Relaxed crystal structures

LaGdO2 (R-3m), relaxed in r2SCAN+rVV10:
{"group": "R-3m", "cell": {"a": 3.496, "c": 17.838}, "sites": [["La", "3a", 0, 0, 0], ["Gd", "3b", 0, 0, 0.5], ["O", "6c", 0, 0, 0.2352]]}

SrCaO2 (R-3m), no spin, relaxed in r2SCAN+rVV10:
{"group": "R-3m", "cell": {"a": 3.504, "c": 17.234}, "sites": [["Sr", "3a", 0, 0, 0], ["Ca", "3b", 0, 0, 0.5], ["O", "6c", 0, 0, 0.2451]]}

LaVOTe2 (C2/m), relaxed in r2SCAN+rVV10:
{"group": "C2/m", "cell": {"a": 12.114, "b": 4.1, "c": 9.13, "beta": 91.9}, "sites": [["La", "4i", 0.2186, 0, 0.3295], ["V", "2a", 0, 0, 0], ["V", "2d", 0, 0.5, 0.5], ["O", "4i", 0.3375, 0, 0.5513], ["Te", "4i", 0.0562, 0, 0.7028], ["Te", "4i", 0.3566, 0, 0.9484]]}

BaLa4Cu4FeO13 (P4/m), relaxed in r2SCAN+rVV10:
{"group": "P4/m", "cell": {"a": 8.553, "c": 3.903}, "sites": [["Ba", "1a", 0, 0, 0], ["La", "4j", 0.2124, 0.3739, 0], ["Cu", "4k", 0.0879, 0.6689, 0.5], ["Fe", "1d", 0.5, 0.5, 0.5], ["O", "1c", 0.5, 0.5, 0], ["O", "4j", 0.0879, 0.6578, 0], ["O", "4k", 0.1068, 0.2325, 0.5], ["O", "4k", 0.278, 0.5581, 0.5]]}
